Relaxed structures from a DFT study of an O dangling bond (backed by one Al) near the interface of amorphous Al2O3 on monolayer WSe2

They can include metastable forms and reference structures, such as a clean host or a free molecule. Learned potentials proposed many of the starting structures, and made any amorphous part.

A periodic cell (Al64H7O100Se32W16, charge -1), relaxed in r2SCAN+rVV10:
219
Lattice="13.1978 0 0 0 11.4296 0 0 0 19.3007" pbc="T T T"
Se 3.955 6.194 1.531
Se 7.267 6.199 1.535
Se 2.3 9.068 1.539
Se 5.607 9.071 1.528
Se 8.915 9.075 1.542
Se 0.66 0.502 1.568
Se 3.957 0.5 1.55
Se 7.267 0.504 1.56
Se 10.563 0.513 1.581
Se 5.612 3.344 1.561
Se 2.304 3.351 1.562
Se 8.902 3.351 1.586
Se 12.192 3.387 1.635
Se 0.648 6.201 1.566
Se 10.565 6.21 1.565
Se 12.209 9.078 1.556
W 0.667 2.408 3.246
W 3.956 2.402 3.228
W 7.258 2.4 3.245
W 2.313 5.257 3.223
W 5.61 5.26 3.212
W 8.906 5.264 3.229
W 0.659 8.11 3.218
W 3.959 8.101 3.19
W 7.257 8.11 3.196
W 10.558 8.12 3.22
W 2.315 10.972 3.218
W 5.609 10.971 3.213
W 8.906 10.969 3.23
W 12.216 10.976 3.237
W 10.548 2.414 3.263
W 12.207 5.28 3.268
Se 0.676 0.5 4.884
Se 3.965 0.494 4.89
Se 7.253 0.484 4.897
Se 10.55 0.495 4.899
Se 2.32 3.363 4.906
Se 5.6 3.363 4.897
Se 8.895 3.369 4.923
Se 12.214 3.362 4.93
Se 0.676 6.215 4.907
Se 3.965 6.211 4.878
Se 7.251 6.219 4.879
Se 10.545 6.232 4.902
Se 2.324 9.053 4.865
Se 5.595 9.053 4.856
Se 8.894 9.052 4.875
Se 12.21 9.065 4.89
H 1.718 11.203 7.105
H 1.421 8.211 7.155
H 9.541 6.337 7.456
O 12.34 0.696 7.679
H 7.441 8.612 7.726
O 6.963 9.458 7.781
O 9.692 10.379 7.76
O 1.481 10.583 7.807
O 1.39 2.314 7.902
O 9.447 5.526 7.96
O 1.32 7.722 7.985
Al 10.623 0.509 8.061
O 6.868 6.244 8.142
O 4.222 7.61 8.097
O 9.098 1.252 8.235
O 6.604 0.552 8.294
O 7.068 3.499 8.334
O 12.135 9.075 8.328
O 4.273 2.042 8.385
O 11.644 3.344 8.365
O 12.016 6.108 8.354
Al 8.021 10.992 8.374
Al 12.962 2.281 8.457
O 4.387 4.846 8.518
Al 5.316 9.04 8.482
O 4.215 10.405 8.595
Al 12.998 10.669 8.6
Al 5.366 3.404 8.701
Al 12.858 7.493 8.735
Al 7.929 5.074 8.84
Al 10.905 4.846 8.876
Al 5.361 6.412 8.897
Al 5.044 0.521 8.974
Al 2.732 7.423 9.025
Al 10.565 9.545 9.036
Al 2.599 2.119 9.072
Al 8.261 2.452 9.135
Al 2.446 10.372 9.373
O 9.309 3.813 9.583
O 11.354 11.118 9.641
O 2.288 5.948 9.845
O 5.926 8.132 9.825
O 9.791 8.32 9.914
O 2.69 0.578 10.003
O 0.719 10.168 10.03
O 8.355 10.581 10.113
O 13.148 1.827 10.222
Al 3.602 4.712 10.198
O 2.882 8.762 10.203
O 2.453 3.291 10.42
O 5.246 3.495 10.519
O 0.069 7.513 10.495
O 7.706 1.823 10.65
O 4.905 6.025 10.648
O 5.087 0.724 10.714
O 7.572 5.136 10.664
O 10.631 5.613 10.688
Al 0.995 6.067 11.119
Al 8.513 9.067 11.139
Al 11.956 0.814 11.158
Al 9.194 4.546 11.302
O 0.04 4.551 11.268
Al 10.687 7.358 11.332
Al 13.164 9.323 11.416
Al 8.542 0.387 11.458
Al 0.889 2.882 11.52
Al 5.741 7.766 11.503
Al 6.107 1.913 11.568
Al 6.015 4.833 11.618
Al 3.509 0.702 11.654
O 10.238 1.015 11.651
O 11.451 8.956 11.803
O 9.056 7.565 11.989
Al 2.974 8.759 11.995
O 6.884 9.035 12.037
O 10.436 3.571 12.189
Al 11.711 4.823 12.195
O 12.675 10.95 12.229
O 3.591 10.448 12.386
O 1.873 1.11 12.535
O 2.014 6.294 12.478
O 9.052 10.193 12.516
O 7.033 0.487 12.563
O 12.562 1.949 12.647
O 6.589 3.363 12.635
O 6.425 6.473 12.647
O 4.363 7.899 12.625
O 1.301 8.94 12.561
O 11.604 6.563 12.73
O 4.317 1.974 12.777
O 4.512 4.877 13.02
O 1.789 3.553 13.067
O 8.718 5.217 13.093
Al 10.581 2 13.225
Al 8.078 6.857 13.178
Al 10.777 10.058 13.161
Al 0.329 0.601 13.485
Al 7.359 9.806 13.616
O 8.746 2.263 13.726
Al 2.63 5.197 13.715
O 12.239 4.411 13.845
Al 4.977 6.59 13.801
Al 2.762 2.065 13.881
Al 5.252 3.334 13.918
O 10.816 0.162 14.082
Al 7.49 1.129 14.119
Al 8.156 3.902 14.113
Al 3.962 10.471 14.115
Al 1.178 9.041 14.306
Al 0.488 3.637 14.405
Al 11.756 7.131 14.377
O 7.925 8.167 14.367
O 10.911 8.75 14.468
O 5.608 10.089 14.598
O 0.49 10.625 14.698
O 3.369 0.56 14.837
O 3.545 6.3 14.827
O 2.891 9.2 14.839
O 7.94 11.03 14.83
O 0.971 1.95 14.863
O 6.148 1.917 14.947
O 3.688 3.309 14.934
O 6.566 4.41 14.851
O 11.036 2.408 14.966
O 1.419 4.998 15.046
O 0.181 7.73 14.968
Al 11.223 4.146 15.305
O 5.79 7.157 15.403
O 9.282 4.186 15.576
O 11.063 5.991 15.605
Al 10.665 0.79 15.775
Al 7.54 7.783 16.082
O 12.819 3.705 16.248
Al 10.543 9.037 16.226
Al 4.392 6.565 16.329
Al 5.813 10.284 16.383
O 9.025 1.432 16.524
Al 0.228 10.673 16.533
Al 3.266 0.626 16.609
O 12.278 0.614 16.556
Al 6.605 4.784 16.558
O 9.931 10.607 16.578
Al 8.277 11.148 16.578
Al 0.334 1.931 16.711
Al 6.127 1.904 16.722
Al 3.649 3.603 16.692
Al 0.905 4.916 16.729
Al 9.529 5.948 16.718
O 9.427 7.761 16.673
Al 3.054 9.075 16.661
O 7.679 6.122 16.757
Al 0.195 7.904 16.8
O 7.193 9.342 16.841
O 12.161 9.17 16.932
O 4.114 10.492 16.942
O 1.575 0.533 17.02
O 4.852 4.929 16.976
O 1.361 9.259 16.99
O 6.619 0.288 17.114
O 4.36 1.991 17.151
Al 9.079 3.15 17.157
O 7.166 3.245 17.297
O 2.09 3.785 17.367
O 3.748 7.715 17.38
O 0.455 6.382 17.489
O 9.633 4.73 17.959
H 11.604 2.324 18.313
O 10.621 2.623 18.262
O 13.127 2.192 18.425
H 10.644 3.599 18.491
H 0.423 2.91 18.828

A periodic cell (Al64H7O100Se32W16, charge -1), relaxed in r2SCAN+rVV10:
219
Lattice="13.1978 0 0 0 11.4296 0 0 0 19.3007" pbc="T T T"
Se 3.969 0.932 1.531
Se 7.289 0.942 1.533
Se 2.313 3.778 1.542
Se 5.629 3.777 1.54
Se 3.974 6.62 1.508
Se 7.292 6.629 1.522
Se 2.316 9.502 1.518
Se 5.627 9.505 1.5
Se 8.94 9.507 1.529
Se 12.221 9.513 1.547
Se 0.685 0.922 1.563
Se 10.589 0.942 1.567
Se 8.925 3.8 1.573
Se 12.206 3.818 1.598
Se 0.658 6.637 1.555
Se 10.581 6.66 1.57
W 0.68 2.835 3.23
W 3.971 2.834 3.208
W 7.276 2.836 3.221
W 10.568 2.843 3.243
W 2.334 5.684 3.199
W 5.628 5.691 3.193
W 8.927 5.703 3.228
W 3.979 8.534 3.161
W 7.27 8.545 3.172
W 0.678 8.553 3.203
W 10.577 8.559 3.224
W 2.337 11.4 3.208
W 5.629 11.408 3.186
W 8.923 11.407 3.209
W 12.237 11.408 3.229
W 12.215 5.707 3.252
Se 3.983 6.644 4.85
Se 2.354 9.478 4.846
Se 5.611 9.492 4.83
Se 0.697 0.926 4.881
Se 3.989 0.925 4.87
Se 7.267 0.922 4.874
Se 10.567 0.921 4.891
Se 2.334 3.79 4.888
Se 5.619 3.793 4.876
Se 8.91 3.793 4.903
Se 12.227 3.789 4.913
Se 0.697 6.649 4.872
Se 7.261 6.661 4.865
Se 10.564 6.667 4.908
Se 8.896 9.492 4.852
Se 12.235 9.505 4.888
H 1.421 7.532 7.04
H 1.737 11.132 7.126
H 9.563 6.207 7.44
O 12.361 0.575 7.69
H 7.46 8.477 7.73
O 6.981 9.324 7.78
O 9.725 10.267 7.766
O 1.498 10.517 7.831
O 1.416 2.218 7.927
O 9.469 5.401 7.953
O 1.341 7.587 8.006
Al 10.643 0.401 8.072
O 6.884 6.101 8.145
O 4.234 7.483 8.12
O 9.108 1.125 8.237
O 6.619 0.42 8.305
O 7.079 3.369 8.34
O 4.295 1.914 8.413
O 11.657 3.205 8.369
O 12.044 5.976 8.358
O 12.15 8.947 8.351
Al 8.042 10.864 8.367
Al 12.986 2.154 8.471
O 4.402 4.718 8.54
Al 5.335 8.914 8.492
O 4.236 10.28 8.62
Al 13.017 10.543 8.599
Al 5.382 3.278 8.717
Al 12.879 7.365 8.742
Al 7.953 4.94 8.837
Al 10.925 4.715 8.863
Al 5.38 6.283 8.901
Al 5.067 0.394 9.003
Al 2.622 1.995 9.093
Al 8.266 2.317 9.136
Al 2.747 7.297 9.055
Al 10.58 9.426 9.052
Al 2.462 10.255 9.381
O 9.32 3.68 9.571
O 11.367 11.005 9.653
O 5.954 7.995 9.824
O 2.329 5.817 9.886
O 9.77 8.183 9.884
O 2.712 0.456 10.027
O 0.733 10.056 10.04
O 8.358 10.454 10.105
O 13.165 1.701 10.241
Al 3.631 4.58 10.224
O 2.892 8.643 10.223
O 2.481 3.159 10.45
O 5.267 3.372 10.54
O 0.123 7.39 10.489
O 5.108 0.601 10.746
O 7.724 1.7 10.66
O 7.6 5.001 10.68
O 10.641 5.476 10.672
O 4.938 5.902 10.663
Al 1.018 5.939 11.137
Al 8.513 8.931 11.119
Al 11.959 0.69 11.163
O 0.066 4.419 11.274
Al 9.219 4.404 11.287
Al 10.684 7.222 11.299
Al 13.179 9.182 11.4
Al 8.554 0.247 11.46
Al 0.916 2.75 11.534
Al 5.743 7.612 11.499
Al 6.146 1.779 11.596
Al 6.039 4.704 11.628
Al 3.521 0.581 11.677
O 10.239 0.895 11.655
O 11.456 8.82 11.726
O 9.064 7.426 11.976
Al 2.984 8.633 12.017
O 6.881 8.899 12.021
O 10.45 3.444 12.18
Al 11.733 4.691 12.191
O 12.636 10.801 12.26
O 3.59 10.327 12.413
O 1.863 0.99 12.548
O 2.017 6.181 12.509
O 9.072 10.056 12.481
O 7.067 0.386 12.59
O 4.377 7.763 12.638
O 1.303 8.826 12.567
O 12.543 1.808 12.661
O 6.604 3.249 12.664
O 6.44 6.328 12.659
O 11.649 6.442 12.682
O 4.312 1.847 12.812
O 4.516 4.745 13.04
O 1.795 3.429 13.089
O 8.756 5.089 13.144
Al 10.818 9.963 13.088
Al 10.593 1.886 13.23
Al 8.097 6.72 13.174
Al 0.318 0.484 13.511
Al 7.336 9.639 13.601
Al 2.637 5.077 13.735
O 8.753 2.174 13.754
O 12.237 4.262 13.844
Al 4.993 6.448 13.815
Al 2.746 1.941 13.91
Al 5.244 3.189 13.932
O 10.794 0.047 14.061
Al 8.12 3.786 14.112
Al 3.934 10.353 14.146
Al 7.546 0.981 14.175
Al 11.779 7.03 14.319
Al 1.167 8.926 14.309
Al 0.491 3.519 14.428
O 7.89 8.019 14.351
O 10.952 8.658 14.401
O 5.565 9.933 14.632
O 0.488 10.509 14.716
O 3.562 6.179 14.847
O 7.925 10.82 14.796
O 3.33 0.436 14.875
O 0.943 1.827 14.882
O 6.572 4.279 14.888
O 2.872 9.07 14.856
O 6.159 1.773 14.952
O 10.99 2.293 15.003
O 3.692 3.18 14.96
O 0.186 7.607 14.964
O 1.429 4.879 15.062
Al 11.23 4.034 15.332
O 5.83 6.964 15.44
O 11.043 5.894 15.493
Al 10.636 0.621 15.745
O 9.288 4.095 15.779
Al 7.544 7.625 16.081
O 12.814 3.613 16.245
Al 10.559 8.932 16.153
O 8.898 1.176 16.318
Al 4.402 6.426 16.354
Al 5.75 10.119 16.415
O 12.233 0.476 16.549
Al 0.206 10.556 16.549
Al 8.22 10.872 16.545
Al 3.203 0.506 16.649
Al 6.618 4.667 16.591
O 9.396 7.7 16.551
O 9.918 10.467 16.579
Al 6.083 1.73 16.72
Al 3.642 3.473 16.718
Al 0.915 4.799 16.745
Al 9.615 5.932 16.705
Al 3.027 8.944 16.677
Al 0.236 1.828 16.776
O 7.739 5.971 16.849
Al 0.184 7.78 16.799
O 7.169 9.193 16.835
O 12.149 9.044 16.907
Al 8.948 2.774 16.993
O 4.86 4.793 17.008
O 1.342 9.143 17.012
O 4.061 10.374 16.974
O 6.588 0.117 17.108
O 1.51 0.444 17.081
O 4.335 1.852 17.17
O 7.15 3.074 17.294
O 2.08 3.653 17.384
O 3.79 7.614 17.381
O 0.506 6.276 17.491
O 10.151 2.788 18.209
O 10.288 5.453 18.204
H 11.077 2.462 18.269
O 12.873 2.165 18.425
H 10.395 4.509 18.402
H 0.092 2.93 18.829

A periodic cell (Al64H7O100Se32W16, charge +4, net moment 1 μB), relaxed in r2SCAN+rVV10:
219
Lattice="13.1978 0 0 0 11.4296 0 0 0 19.3007" pbc="T T T"
Se 0.482 6.517 1.548
Se 7.099 6.518 1.548
Se 5.44 9.398 1.53
Se 12.047 9.398 1.541
Se 0.504 0.805 1.613
Se 3.797 0.817 1.559
Se 7.099 0.828 1.586
Se 10.398 0.833 1.591
Se 2.142 3.663 1.577
Se 5.439 3.661 1.601
Se 8.73 3.671 1.605
Se 3.789 6.503 1.554
Se 10.383 6.528 1.592
Se 2.14 9.384 1.566
Se 8.74 9.391 1.565
Se 12.03 3.691 1.654
W 2.119 5.573 3.236
W 5.465 5.594 3.24
W 0.467 8.407 3.222
W 3.818 8.415 3.202
W 7.059 8.424 3.211
W 10.423 8.465 3.229
W 2.175 11.301 3.244
W 5.436 11.29 3.236
W 8.75 11.291 3.246
W 0.517 2.728 3.276
W 3.773 2.698 3.259
W 7.098 2.724 3.274
W 10.371 2.727 3.282
W 8.719 5.564 3.259
W 12.056 5.605 3.266
W 12.033 11.271 3.251
Se 0.506 0.803 4.903
Se 3.805 0.804 4.937
Se 7.09 0.803 4.918
Se 10.393 0.806 4.923
Se 2.151 3.683 4.944
Se 5.431 3.681 4.917
Se 12.043 3.688 4.942
Se 0.498 6.532 4.929
Se 3.788 6.525 4.89
Se 7.085 6.547 4.922
Se 10.385 6.554 4.901
Se 2.16 9.356 4.857
Se 5.43 9.378 4.89
Se 8.726 9.366 4.873
Se 12.052 9.381 4.922
Se 8.73 3.681 4.962
H 1.75 11.276 7.249
H 1.446 8.455 7.341
H 9.605 6.369 7.561
O 12.364 0.602 7.67
O 9.749 10.268 7.735
H 7.468 8.434 7.801
O 7.009 9.296 7.766
O 1.523 10.514 7.804
O 1.453 2.129 7.859
O 9.51 5.483 7.918
O 1.383 7.699 7.944
Al 10.659 0.397 8.091
O 6.914 6.146 8.096
O 4.282 7.508 8.083
O 6.638 0.394 8.226
O 9.137 1.146 8.184
O 11.745 3.291 8.29
O 7.131 3.401 8.277
O 12.085 6.042 8.262
O 12.195 8.994 8.295
O 4.345 1.923 8.36
Al 13.021 2.178 8.439
Al 8.062 10.851 8.356
O 4.448 4.723 8.484
Al 5.364 8.932 8.509
O 4.25 10.289 8.598
Al 13.039 10.584 8.613
Al 5.435 3.287 8.693
Al 12.925 7.415 8.707
Al 10.982 4.784 8.814
Al 7.989 4.981 8.789
Al 5.413 6.306 8.883
Al 5.101 0.396 8.963
Al 2.675 1.998 9.039
Al 2.78 7.344 8.999
Al 10.619 9.426 9.018
Al 8.329 2.363 9.085
Al 2.492 10.27 9.404
O 9.386 3.729 9.501
O 11.396 11.016 9.641
O 2.292 5.856 9.769
O 5.981 7.998 9.835
O 9.842 8.199 9.889
O 2.748 0.484 10.004
O 0.759 10.087 10.042
Al 3.603 4.639 10.119
O 8.403 10.459 10.088
O 13.183 1.746 10.218
O 2.922 8.648 10.212
O 2.5 3.202 10.354
O 5.352 3.35 10.504
O 0.097 7.42 10.471
O 7.775 1.725 10.594
O 7.637 5.023 10.634
O 10.713 5.521 10.644
O 4.916 5.89 10.619
O 5.157 0.593 10.707
Al 11.997 0.71 11.14
Al 1.038 5.99 11.087
Al 8.587 8.954 11.134
Al 9.28 4.462 11.205
O 0.102 4.461 11.269
Al 10.759 7.261 11.307
Al 8.585 0.268 11.418
Al 0.012 9.212 11.408
Al 6.182 1.81 11.507
Al 0.985 2.809 11.455
Al 5.809 7.693 11.526
O 10.27 0.918 11.623
Al 6.037 4.746 11.558
Al 3.574 0.573 11.65
O 11.498 8.856 11.773
O 9.13 7.447 11.984
Al 3.01 8.59 12.012
O 6.959 8.942 12.046
O 10.471 3.47 12.118
Al 11.756 4.726 12.169
O 12.671 10.846 12.249
O 2.111 6.245 12.413
O 3.631 10.322 12.383
O 1.901 1.018 12.515
O 9.121 10.101 12.495
O 7.135 0.482 12.555
O 6.654 3.277 12.619
O 6.496 6.351 12.625
O 1.336 8.855 12.564
O 12.552 1.846 12.678
O 11.697 6.462 12.705
O 4.442 7.786 12.653
O 4.359 1.872 12.77
O 1.851 3.472 13.01
O 4.573 4.758 13.013
Al 10.633 1.92 13.132
O 8.811 5.102 13.143
Al 10.863 10.013 13.11
Al 8.155 6.74 13.177
Al 0.371 0.507 13.468
Al 7.437 9.644 13.638
Al 2.69 5.132 13.664
Al 7.943 3.773 13.82
O 12.218 4.26 13.846
Al 5.062 6.456 13.808
Al 2.793 1.95 13.864
O 8.825 2.236 13.855
Al 5.234 3.197 13.892
O 10.846 0.129 14.076
Al 4.014 10.358 14.106
Al 7.568 1.004 14.154
Al 0.54 3.557 14.297
Al 11.85 7.122 14.318
Al 1.236 8.992 14.303
O 7.971 8.024 14.385
O 10.999 8.723 14.436
O 5.657 9.971 14.614
O 0.544 10.573 14.714
O 3.387 0.446 14.838
O 1.004 1.895 14.838
O 3.608 6.19 14.819
O 2.942 9.099 14.847
O 8.015 10.887 14.811
O 6.199 1.815 14.925
O 3.706 3.189 14.923
O 6.607 4.308 14.851
O 10.923 2.403 14.954
O 1.435 4.92 14.978
O 0.26 7.675 14.966
Al 11.287 4.202 15.387
O 5.895 6.942 15.463
O 11.17 6.029 15.57
Al 10.696 0.589 15.795
Al 7.611 7.643 16.116
O 12.809 3.632 16.247
O 9.613 4.195 16.153
Al 10.633 8.939 16.195
Al 4.428 6.439 16.339
Al 5.831 10.168 16.395
O 12.33 0.619 16.532
O 9.073 1.235 16.461
Al 6.651 4.718 16.549
Al 0.276 10.623 16.54
Al 3.288 0.516 16.609
O 9.994 10.482 16.598
Al 8.297 10.92 16.569
Al 6.135 1.786 16.697
Al 0.454 1.934 16.672
Al 3.649 3.464 16.672
Al 0.935 4.839 16.656
O 9.465 7.732 16.664
Al 3.101 8.969 16.661
Al 9.7 5.972 16.809
Al 0.274 7.834 16.791
O 7.241 9.237 16.839
O 7.813 5.981 16.879
O 12.232 9.104 16.936
O 4.862 4.786 16.985
O 1.421 9.213 17.015
O 4.143 10.397 16.969
O 6.668 0.178 17.093
O 1.591 0.52 17.082
Al 9.021 2.833 17.145
O 4.384 1.878 17.154
O 1.996 3.514 17.247
O 7.205 3.126 17.278
O 3.816 7.616 17.382
O 0.6 6.303 17.471
O 12.921 2.243 18.429
H 11.922 2.368 18.377
O 10.239 2.79 18.422
O 10.352 5.403 18.387
H 10.399 3.73 18.672
H 0.074 3.051 18.825

A periodic cell (Al64H7O100Se32W16, net moment 1 μB), relaxed in r2SCAN+rVV10:
219
Lattice="13.1978 0 0 0 11.4296 0 0 0 19.3007" pbc="T T T"
Se 3.766 0.681 1.531
Se 7.072 0.689 1.534
Se 2.109 3.529 1.54
Se 5.416 3.525 1.536
Se 0.458 6.387 1.525
Se 3.761 6.376 1.503
Se 7.063 6.384 1.505
Se 10.361 6.389 1.516
Se 2.116 9.25 1.514
Se 5.413 9.258 1.501
Se 8.715 9.268 1.505
Se 12.021 9.269 1.517
Se 0.483 0.668 1.562
Se 10.375 0.696 1.551
Se 8.705 3.531 1.559
Se 12.004 3.56 1.611
W 0.477 2.584 3.229
W 3.763 2.583 3.207
W 7.064 2.583 3.218
W 10.354 2.592 3.233
W 2.116 5.441 3.191
W 5.414 5.441 3.185
W 8.711 5.448 3.191
W 12.01 5.466 3.216
W 0.464 8.292 3.181
W 3.772 8.281 3.165
W 7.063 8.296 3.162
W 10.364 8.309 3.171
W 2.132 11.147 3.203
W 5.419 11.155 3.191
W 8.716 11.157 3.2
W 12.026 11.155 3.212
Se 3.768 6.39 4.85
Se 7.059 6.406 4.846
Se 2.131 9.22 4.838
Se 5.41 9.236 4.834
Se 8.707 9.235 4.835
Se 0.488 0.671 4.867
Se 3.778 0.675 4.872
Se 7.064 0.669 4.872
Se 10.367 0.675 4.878
Se 2.124 3.549 4.883
Se 5.41 3.546 4.873
Se 8.703 3.555 4.89
Se 12.015 3.554 4.896
Se 0.472 6.397 4.867
Se 10.352 6.422 4.854
Se 12.014 9.242 4.855
H 1.482 8.173 7.136
H 1.766 11.229 7.147
H 9.589 6.296 7.439
O 12.372 0.649 7.682
H 7.482 8.558 7.716
O 7.002 9.402 7.782
O 9.738 10.319 7.762
O 1.527 10.573 7.817
O 1.443 2.233 7.903
O 9.502 5.487 7.948
O 1.38 7.703 7.978
Al 10.66 0.45 8.059
O 4.273 7.555 8.103
O 9.139 1.192 8.231
O 6.918 6.189 8.152
O 6.654 0.5 8.315
O 7.115 3.447 8.326
O 12.074 6.078 8.338
O 12.188 9.037 8.329
O 4.324 1.98 8.399
O 11.716 3.312 8.354
Al 8.066 10.93 8.378
Al 13.011 2.227 8.452
O 4.437 4.782 8.522
Al 5.362 8.984 8.492
O 4.26 10.348 8.606
Al 13.044 10.631 8.604
Al 5.418 3.341 8.703
Al 12.919 7.459 8.721
Al 10.971 4.811 8.844
Al 7.987 5.017 8.825
Al 5.406 6.355 8.895
Al 5.091 0.459 8.987
Al 2.778 7.383 9.026
Al 10.615 9.491 9.041
Al 2.65 2.054 9.075
Al 8.304 2.395 9.121
Al 2.491 10.324 9.382
O 9.365 3.758 9.549
O 11.392 11.075 9.65
O 2.327 5.9 9.832
O 5.969 8.073 9.838
O 9.829 8.261 9.909
O 2.745 0.525 10.024
O 0.765 10.131 10.036
O 8.399 10.524 10.118
O 13.19 1.78 10.226
Al 3.627 4.665 10.176
O 2.93 8.71 10.217
O 2.498 3.241 10.413
O 5.319 3.421 10.528
O 0.137 7.472 10.482
O 4.942 5.959 10.648
O 5.141 0.654 10.731
O 7.77 1.784 10.653
O 7.637 5.064 10.673
O 10.692 5.561 10.673
Al 1.044 6.027 11.117
Al 8.575 9.006 11.141
Al 11.991 0.769 11.158
Al 9.281 4.487 11.248
O 0.094 4.508 11.281
Al 10.743 7.304 11.318
Al 0.022 9.262 11.405
Al 8.597 0.327 11.459
Al 0.936 2.842 11.505
Al 5.799 7.714 11.517
Al 6.173 1.843 11.555
Al 6.048 4.79 11.585
Al 3.562 0.631 11.671
O 10.279 0.976 11.674
O 11.505 8.901 11.764
O 9.116 7.493 11.993
Al 3.031 8.687 12.012
O 6.946 8.972 12.051
O 10.485 3.518 12.171
Al 11.763 4.773 12.208
O 12.69 10.89 12.247
O 3.655 10.381 12.406
O 2.083 6.259 12.467
O 9.12 10.132 12.509
O 7.105 0.479 12.574
O 1.925 1.034 12.553
O 6.636 3.327 12.642
O 6.49 6.397 12.646
O 4.43 7.83 12.648
O 1.353 8.905 12.564
O 12.612 1.904 12.655
O 11.686 6.518 12.71
O 4.365 1.921 12.795
O 4.566 4.807 13.033
O 1.844 3.499 13.054
O 8.794 5.141 13.15
Al 10.866 10.034 13.122
Al 10.641 1.976 13.244
Al 8.151 6.78 13.189
Al 0.37 0.547 13.483
Al 7.427 9.689 13.637
Al 2.689 5.158 13.706
O 8.781 2.251 13.801
Al 5.056 6.512 13.819
Al 2.79 1.997 13.896
Al 5.243 3.246 13.923
Al 7.964 3.795 13.855
O 12.261 4.351 13.865
O 10.873 0.131 14.074
Al 4.018 10.412 14.135
Al 7.566 1.038 14.161
Al 11.858 7.107 14.349
Al 1.241 9.018 14.307
Al 0.534 3.598 14.371
O 7.978 8.072 14.384
O 11.016 8.729 14.432
O 5.654 10 14.63
O 0.554 10.598 14.718
O 3.62 6.239 14.843
O 8.004 10.916 14.814
O 3.404 0.497 14.865
O 6.199 1.85 14.942
O 1.012 1.913 14.857
O 6.616 4.345 14.872
O 2.948 9.142 14.851
O 11.045 2.383 14.997
O 3.721 3.235 14.954
O 1.474 4.947 15.027
O 0.274 7.696 14.965
Al 11.29 4.123 15.389
O 5.908 7.003 15.447
O 11.199 6.015 15.6
Al 10.724 0.714 15.762
O 9.558 4.245 16.081
Al 7.641 7.681 16.121
Al 10.642 8.988 16.186
O 12.883 3.666 16.265
O 9.04 1.262 16.443
Al 4.467 6.481 16.351
Al 5.845 10.194 16.414
Al 3.301 0.568 16.64
O 12.336 0.591 16.562
Al 6.696 4.742 16.576
O 9.486 7.758 16.634
O 10.012 10.533 16.573
Al 0.279 10.633 16.553
Al 8.321 10.967 16.568
Al 6.165 1.815 16.719
Al 0.397 1.919 16.667
Al 3.697 3.521 16.713
Al 0.983 4.869 16.711
Al 3.112 9.01 16.671
Al 9.731 5.989 16.828
Al 0.281 7.856 16.796
O 7.258 9.266 16.842
O 7.817 6.035 16.895
O 12.242 9.123 16.925
O 4.914 4.839 16.996
O 1.43 9.236 17.011
O 4.151 10.438 16.97
O 6.674 0.201 17.098
O 1.602 0.55 17.08
Al 9.062 2.868 17.099
O 4.415 1.919 17.169
O 7.234 3.154 17.286
O 2.092 3.631 17.33
O 3.858 7.672 17.377
O 0.634 6.349 17.481
O 10.349 2.832 18.296
O 12.945 2.233 18.41
H 11.944 2.416 18.379
O 10.374 5.412 18.387
H 10.466 3.782 18.573
H 0.161 2.961 18.893
